Relaxed structures from a DFT study of an O vacancy near the interface of HfO2/SiO2 on Si(110)

They can include metastable forms and reference structures, such as a clean host or a free molecule. Learned potentials proposed many of the starting structures, and made any amorphous part.

A periodic cell (H8Hf68O259Si244, charge +2), relaxed in HSE06:
579
Lattice="10.8885 11.549 0 -10.8885 11.549 0 -0.6497 0.8591 35.8661" pbc="T T T"
Si 2.393 5.878 0.191
Si -2.857 6.025 0.246
Si -8.326 9.862 0.246
Si 2.396 17.407 0.192
Si 1.172 7.929 0.334
Si -4.177 7.988 0.265
Si 6.716 7.977 0.262
Si 2.524 9.885 0.259
Si -2.978 10.045 0.35
Si 7.907 10.043 0.327
Si -4.142 15.508 0.341
Si 6.782 15.526 0.334
Si -2.881 17.54 0.31
Si 1.176 19.463 0.315
Si -8.29 13.691 0.448
Si 1.119 3.95 0.532
Si -4.388 11.931 0.514
Si 6.508 11.938 0.515
Si -2.791 13.609 0.55
Si 8.116 13.607 0.522
Si 2.595 13.697 0.478
Si -9.634 11.773 0.568
Si 1.226 11.796 0.565
Si 1.11 15.495 0.556
Si 3.928 5.969 2.086
Si 3.936 17.513 2.084
Si -1.544 5.98 2.248
Si -5.576 7.907 2.187
Si 5.311 7.91 2.183
Si -6.994 9.794 2.223
Si 3.899 9.803 2.212
Si -0.17 7.921 2.289
Si -1.562 9.855 2.277
Si -5.548 15.614 2.261
Si 5.369 15.622 2.26
Si -1.554 17.53 2.289
Si -0.167 19.468 2.28
Si -1.555 21.407 2.26
Si -1.443 2.099 2.424
Si -0.186 4.056 2.439
Si -0.139 11.731 2.445
Si -5.711 11.755 2.389
Si 5.192 11.758 2.395
Si -6.964 13.725 2.369
Si -1.463 13.657 2.445
Si 3.948 13.732 2.376
Si -0.113 0.172 2.452
Si -0.198 15.607 2.456
Si 2.593 5.985 4.113
Si 2.596 17.533 4.11
Si -2.87 5.991 4.191
Si -4.263 7.886 4.159
Si 1.195 7.89 4.206
Si 6.621 7.893 4.16
Si -8.319 9.788 4.195
Si -2.896 9.806 4.212
Si 2.574 9.794 4.188
Si 8 9.806 4.205
Si -4.252 11.73 4.233
Si 6.648 11.731 4.239
Si -4.234 15.619 4.215
Si 6.67 15.618 4.216
Si -2.884 17.542 4.215
Si 1.191 19.435 4.204
Si 1.21 4.086 4.302
Si -9.639 11.728 4.31
Si 1.253 11.733 4.287
Si -8.349 13.701 4.262
Si -2.915 13.667 4.272
Si 2.551 13.705 4.261
Si 7.991 13.664 4.261
Si 1.214 15.634 4.304
Si -1.52 5.98 6.125
Si 3.918 5.97 6.09
Si -5.601 7.881 6.092
Si -0.141 7.886 6.146
Si 5.282 7.884 6.093
Si -6.949 9.801 6.121
Si -1.521 9.802 6.136
Si 3.94 9.806 6.123
Si -5.61 11.737 6.138
Si -0.159 11.733 6.147
Si 5.286 11.739 6.144
Si -6.953 13.675 6.147
Si 3.944 13.677 6.148
Si -5.604 15.601 6.124
Si 5.294 15.604 6.121
Si -1.525 17.526 6.136
Si 3.922 17.519 6.086
Si -0.146 19.432 6.146
Si -1.526 21.348 6.142
Si -1.517 2.119 6.181
Si -0.162 4.057 6.215
Si 10.722 11.73 6.165
Si -1.516 13.668 6.175
Si -0.161 15.607 6.212
Si -2.888 5.971 8.031
Si -4.268 7.876 8.022
Si 6.614 7.876 8.023
Si -9.66 11.726 8.034
Si 1.239 11.73 8.015
Si -4.245 15.582 8.047
Si 6.647 15.589 8.046
Si -2.898 17.517 8.033
Si 1.212 4.033 8.136
Si 2.582 5.947 8.059
Si 1.24 7.889 8.056
Si -8.301 9.807 8.058
Si -2.904 9.795 8.053
Si 2.592 9.809 8.066
Si 7.979 9.794 8.063
Si -4.251 11.736 8.051
Si 6.637 11.737 8.064
Si -8.315 13.664 8.064
Si -2.881 13.661 8.097
Si 2.583 13.667 8.064
Si 8.005 13.664 8.109
Si 1.221 15.587 8.125
Si 2.586 17.503 8.053
Si 1.233 19.439 8.056
Si -1.457 5.979 9.894
Si -5.632 7.87 9.942
Si 5.247 7.865 9.941
Si -0.168 11.706 9.859
Si -1.467 17.53 9.888
Si -0.185 23.254 9.88
Si -1.482 2.096 10.024
Si 3.922 5.906 10.019
Si -0.118 7.898 9.967
Si -6.976 9.805 10.023
Si -1.516 9.796 9.955
Si 3.917 9.805 10.038
Si -5.618 11.73 9.961
Si 5.273 11.731 9.978
Si -1.463 13.649 9.992
Si -6.995 13.66 10.01
Si 3.904 13.667 10.012
Si -5.578 15.55 9.988
Si -0.153 15.604 10.048
Si 5.313 15.559 9.983
Si 3.922 17.466 10.017
Si -0.136 19.452 9.964
Si -1.537 21.347 9.98
Si -0.157 4.046 10.071
Si 1.155 11.7 11.742
Si -2.792 5.973 11.776
Si -4.168 7.86 11.763
Si 6.695 7.855 11.768
Si -9.77 11.701 11.775
Si -4.198 11.746 11.82
Si -8.516 13.684 11.844
Si 2.386 13.693 11.844
Si -4.017 15.541 11.774
Si 6.873 15.543 11.767
Si -2.808 17.528 11.763
Si 1.267 7.839 11.88
Si -2.838 9.805 11.909
Si 8.025 9.794 11.944
Si 6.657 11.736 11.866
Si -2.76 13.577 11.945
Si 1.231 19.399 11.884
Si 2.557 5.906 11.974
Si -8.365 9.817 11.964
Si 2.55 9.813 11.999
Si 8.108 13.569 11.993
Si 2.541 17.475 11.964
Si 1.039 4.038 12.125
Si 1.044 15.593 12.094
Si -5.495 15.619 13.498
Si 5.386 15.631 13.475
Si 5.154 11.948 13.64
Si -5.7 11.954 13.576
Si -7.025 13.856 13.567
Si 3.855 13.868 13.592
Si -5.488 7.984 13.658
Si 5.393 7.967 13.68
Si -6.767 9.905 13.716
Si -0.084 11.668 13.693
Si -0.145 23.193 13.727
Si -1.609 5.951 13.784
Si 4.086 5.969 13.778
Si -0.08 7.735 13.766
Si -1.375 9.654 13.796
Si 4.109 9.874 13.819
Si -1.624 17.501 13.762
Si 4.085 17.538 13.75
Si -0.103 19.292 13.79
Si -1.436 21.188 13.869
Si -1.664 1.853 14.133
Si -0.441 3.953 14.147
Si -1.636 13.398 14.061
Si -0.451 15.504 14.078
O -9.687 11.711 14.728
O 1.288 11.801 14.667
H -4.992 12.173 14.84
H -2.591 6.167 14.883
H 5.909 12.259 14.857
H -2.616 17.686 14.857
O -4.527 8.288 14.961
O 6.376 8.28 14.963
O -7.575 14.285 15.098
O 3.335 14.329 15.127
O 5.678 15.513 15.142
O 0.765 7.765 15.215
O -2.101 9.274 15.241
O -5.234 15.47 15.169
O 0.792 19.287 15.207
O 3.523 5.433 15.269
O -2.616 12.971 15.349
O 3.538 17.024 15.253
O -2.165 20.869 15.33
O -6.987 9.751 15.356
O 8.253 12.98 15.438
O 3.905 9.589 15.458
O 0.217 15.756 15.601
O 0.242 4.209 15.664
Si -6.76 15.538 15.799
Si 4.163 15.594 15.793
Si -3.567 9.16 15.907
Si 7.236 9.197 15.963
O -3.976 10.717 16.125
O 6.808 10.76 16.161
Si 1.319 11.489 16.238
Si -9.672 11.42 16.3
O 0.434 10.147 16.392
O 0.405 21.585 16.517
Si 0.861 8.601 16.576
Si -3.239 12.095 16.577
Si 0.959 20.065 16.595
Si 7.602 12.099 16.652
Si -7.42 9.854 16.876
Si 3.429 9.776 16.971
O 2.736 11.244 16.971
O -8.227 11.257 16.996
O -10.421 12.608 17.038
O 0.639 12.693 17.004
Si -0.239 15.986 17.113
O 2.487 20.129 17.115
Si -0.114 4.481 17.199
O 2.346 8.59 17.22
O -3.614 8.394 17.323
O -1.603 16.864 17.251
O -1.445 5.396 17.401
O 7.087 8.468 17.39
O -4.368 12.908 17.437
O -6.828 15.409 17.391
O 4.157 15.521 17.388
O -2.062 11.702 17.632
O 6.561 12.951 17.592
O -0.129 8.082 17.722
O 8.762 11.591 17.674
O 0.111 19.396 17.775
O -0.551 14.639 17.937
O -0.458 3.138 18.035
O 1.065 5.232 18.014
O 0.898 16.717 17.999
O -6.339 9.832 18.091
O 4.42 9.72 18.263
Si 0.524 13.519 18.347
Si 0.441 1.869 18.401
Si -2.315 17.279 18.611
O -3.909 17.396 18.632
O -3.746 5.85 18.73
Si -2.153 5.736 18.783
Si -4.397 13.319 19.002
O -8.977 13.794 19.009
O 1.944 14.059 18.962
O -1.963 18.851 19.055
Hf -3.947 7.931 19.161
Si 6.55 13.345 19.168
O -3.638 14.709 19.197
Hf -4.118 19.434 19.216
O -1.851 7.314 19.307
Si -0.369 8.041 19.29
Hf -7.296 15.188 19.264
Hf 3.767 15.374 19.286
Si -0.431 19.403 19.258
O 7.364 14.69 19.431
Hf 9.086 11.028 19.499
Hf -1.753 11.22 19.487
Si 1.298 5.549 19.61
Si -6.633 9.403 19.639
O -0.039 12.659 19.634
Si 1.17 16.9 19.586
O -0.133 0.971 19.662
O 2.89 5.489 19.749
O -6.009 7.859 19.715
O -5.911 13.533 19.654
O 2.742 17.064 19.722
Si 4.204 9.326 19.843
O -3.16 9.691 19.771
O 5.046 13.661 19.801
O 4.778 7.791 19.944
O 7.66 9.581 19.914
O -3.65 12.169 19.91
O 0.637 6.998 19.994
O 7.272 12.136 20.041
O -1.9 16.532 20
O -0.532 20.843 19.997
O -1.791 4.932 20.138
O -0.505 9.474 20.051
O -8.141 9.634 20.113
O 0.372 18.256 20.103
O 2.728 9.558 20.427
O 0.671 4.366 20.512
O -5.887 16.151 20.509
O 5.093 16.457 20.497
O 0.553 15.721 20.56
Hf -3.893 16.059 20.613
O -5.672 10.107 20.738
Hf -3.809 4.586 20.758
O 5.203 10.154 20.807
Hf -9.278 12.968 21.046
O -4.141 18.154 21.032
O -4.028 6.746 21.081
Hf 1.471 13.544 21.071
O 3.046 14.759 21.131
O -7.902 14.471 21.154
Hf -6.172 6.717 21.548
Hf -3.956 10.72 21.541
O 9.064 11.177 21.538
O -1.927 11.424 21.53
O -7.677 11.962 21.59
Hf 4.445 6.243 21.698
Hf 6.876 10.775 21.658
O 3.011 12.334 21.658
Hf -6.247 13.599 21.82
O -4.4 14.518 21.909
Hf -0.816 16.59 21.873
Hf -0.697 4.368 21.969
O -10.131 11.147 22.002
Hf 4.573 13.782 21.973
Hf -8.329 9.993 22.095
O 0.596 11.473 22.082
O 6.393 14.716 22.14
O -1.397 18.795 22.116
O 2.683 6.779 22.177
Hf 2.412 10.442 22.161
O 3.299 19.577 22.158
Hf -0.892 20.843 22.208
O -2.935 9.125 22.331
Hf -0.83 9.642 22.293
O -2.614 5.064 22.533
O -1.377 14.556 22.529
O -3.083 20.686 22.542
O -5.14 12.05 22.602
O 5.573 12.104 22.602
O -2.875 16.582 22.569
O -1.547 2.662 22.695
O -0.925 7.627 22.717
O 0.931 2.094 22.809
Hf -3.31 18.708 22.81
O 0.993 20.256 22.837
Hf -2.913 7.133 22.858
O 1.096 9.089 22.903
O 0.666 17.156 22.936
O 3.546 17.192 22.866
O 5.483 7.53 23.023
O 1.027 13.885 22.991
O 0.391 5.319 23.176
O -5.061 7.423 23.185
Hf 10.092 12.27 23.182
Hf -0.748 12.636 23.296
O -6.089 16.473 23.396
Hf 1.247 7.113 23.504
Hf -3.182 14.673 23.506
Hf 1.911 18.562 23.491
O -7.003 10.149 23.721
O 3.743 10.14 23.651
O -7.143 13.759 23.724
Hf 7.559 14.355 23.806
O 3.775 14.495 23.783
O -1.287 10.702 23.889
O 8.157 12.334 23.867
O -1.141 21.869 23.865
O -2.638 12.858 24.159
O -4.472 10.178 24.38
O 6.243 10.159 24.546
Hf -5.886 11.836 24.499
O 6.028 16.236 24.489
Hf 4.599 8.484 24.561
Hf -5.908 8.595 24.575
Hf 4.966 11.71 24.576
Hf 4.079 16.415 24.602
O 2.943 7.47 24.736
Hf -9.043 13.561 24.739
O -4.918 13.974 24.723
O -2.594 6.853 24.842
Hf 1.937 13.925 24.819
O -2.583 18.379 24.779
O 6.072 13.409 24.868
O 3.418 18.805 24.899
O -10.761 12.468 24.987
Hf -6.51 15.439 25.01
O 0.171 12.754 25.08
O 2.229 3.953 25.195
O 3.123 12.348 25.273
O 2.111 15.911 25.318
Hf 8.206 10.542 25.374
O -7.737 12.069 25.428
O -2.809 15.446 25.369
O 0.715 18.425 25.36
O 0.458 6.741 25.494
Hf -2.683 10.685 25.456
O -2.907 3.505 25.658
O -5.14 18.565 25.856
Hf -3.704 5.483 26.029
O -5.004 7.115 26.019
O -1.036 9.492 25.985
Hf -3.65 17.204 26.112
Hf -1.045 18.987 26.115
O -1.144 20.859 26.098
Hf -1.206 7.581 26.241
O -4.757 11.889 26.271
Hf -3.728 13.693 26.426
O 3.829 5.351 26.515
O -6.227 9.406 26.541
O 8.721 12.061 26.487
Hf 1.74 5.503 26.646
O 4.419 9.172 26.552
O -2.114 12.286 26.594
O 5.221 11.771 26.655
O -4.898 15.692 26.692
O 3.901 17.038 26.682
Hf 6.496 13.914 26.805
O -9.491 13.497 26.881
O 1.613 13.62 26.925
O -6.784 14.044 26.918
Hf 1.759 17.289 26.853
O -3.403 9.58 26.958
O 7.283 9.78 27.012
Hf -11.156 12.035 27.103
Hf -0.059 12.078 27.075
O 4.432 14.149 27.221
O -2.314 6.203 27.37
Hf 4.352 7.237 27.373
Hf -6.413 7.447 27.421
O -9.277 10.808 27.424
O 1.723 10.886 27.421
Hf 3.285 12.382 27.443
O 6.264 15.855 27.424
O -2.329 17.814 27.393
Hf -7.851 12.324 27.459
O 0.153 4.696 27.618
O 2.339 7.381 27.603
O 0.15 16.252 27.592
O 2.457 19.187 27.621
Hf 5.638 10.129 27.873
Hf -4.962 10.23 27.876
O -0.105 18.938 27.967
O -0.273 7.613 28.068
Hf -6.428 15.546 28.234
O 2.516 4.365 28.329
Hf 1.125 9.049 28.27
Hf 1.059 20.606 28.314
O -4.14 13.701 28.389
Hf 4.433 15.801 28.432
O -0.532 1.78 28.509
O -0.548 10.47 28.488
O -0.401 13.332 28.48
O 2.473 16.131 28.484
O -0.586 22.003 28.542
O 6.788 13.249 28.593
Hf 1.065 14.62 28.734
Hf 0.944 3.054 28.755
O 5.254 8.388 28.837
O -6.475 11.534 28.773
O -5.829 17.444 28.806
O -5.458 8.607 28.906
Hf -1.122 5.781 29.015
O 4.307 11.43 29.032
Hf -1.07 17.259 29.031
O 4.898 17.716 28.985
O -2.987 11.48 29.211
O -8.375 13.271 29.291
O 2.643 13.395 29.279
Si -1.593 10.72 29.709
O 8.026 11.357 29.72
Si -3.642 12.904 29.722
O -2.641 16.219 29.662
O -2.61 4.704 29.763
Si -1.426 22.216 29.921
Si 7.288 12.758 30.036
O 1.76 8.956 30.061
O 0.189 15.913 30.15
O 1.656 20.529 30.118
O 0.209 4.446 30.155
O -6.293 14.764 30.226
O -2.157 9.352 30.276
O 4.686 14.882 30.31
O -1.767 20.76 30.424
Hf 5.36 7.1 30.503
Hf -6.8 12.651 30.517
O -2.561 13.782 30.51
O -1.223 6.964 30.589
Hf -5.582 7.262 30.647
Hf 4.107 12.708 30.616
O -4.857 12.505 30.692
O 8.302 13.816 30.681
O -1.145 18.345 30.659
O -0.785 11.559 30.803
O -0.463 23.039 30.908
O 6.017 12.493 30.983
Si -2.745 15.318 30.999
O -3.695 19.024 30.981
Si -2.732 3.821 31.103
O -3.757 7.531 31.196
Si -2.231 8.04 31.216
Si -2.162 19.448 31.244
O 4.023 8.288 31.266
O -6.956 8.454 31.33
Si 2.444 8.445 31.462
O -6.165 17.066 31.549
Si 2.343 20.049 31.521
O 0.394 2.369 31.55
O 0.354 13.849 31.608
Si -5.769 15.535 31.618
Si 0.044 3.956 31.717
O -4.162 15.445 31.74
Si 0.012 15.438 31.716
Si 5.164 15.638 31.719
O 4.754 17.175 31.662
O 1.802 7.024 31.883
O 6.765 15.557 31.887
O 1.788 18.585 31.922
O -1.501 4.154 32.125
O -7.528 11.7 32.065
O 3.234 11.829 32.114
Si -0.35 12.438 32.07
Si -11.083 12.498 32.125
O -1.553 15.651 32.06
O 2.121 9.479 32.64
O 1.092 4.678 32.697
O -1.861 8.489 32.721
O 1.063 16.195 32.668
O 1.95 21.08 32.683
O -6.468 14.617 32.771
O 4.414 14.682 32.81
O -2.004 19.831 32.797
O 0.748 11.644 32.916
O -1.673 12.725 32.937
O 9.324 12.701 32.941
Si -8.573 11.042 33.127
Si 2.224 11.022 33.091
O -9.932 11.903 33.063
Si 1.273 6.232 33.18
Si 1.265 17.736 33.189
O -0.207 6.688 33.598
O -0.21 18.172 33.634
Si -1.311 7.762 34.045
Si -1.333 19.208 34.111
Si -6.513 14.603 34.417
Si 4.36 14.625 34.45
O 2.247 6.46 34.467
Si -1.907 12.723 34.529
Si 8.982 12.703 34.516
O 2.247 17.951 34.472
O -8.122 10.954 34.686
O 2.635 11.006 34.661
O -2.493 6.975 34.814
H -5.729 8.824 34.939
H 5.164 8.801 34.937
O 8.174 11.342 34.878
O -2.683 11.354 34.928
O 8.185 14.051 34.938
O -8.05 14.618 34.911
O 2.82 14.635 34.933
O -5.742 15.952 34.899
O 5.134 15.971 34.934
O -2.452 18.398 34.933
O -0.61 8.868 34.988
O -5.822 13.241 34.97
O 5.046 13.257 34.99
O -2.695 14.065 34.98
O -0.63 20.372 34.984
O -0.486 1.205 35.233
O -0.439 12.791 35.159
H -0.476 4.664 35.256
H -0.471 16.184 35.273
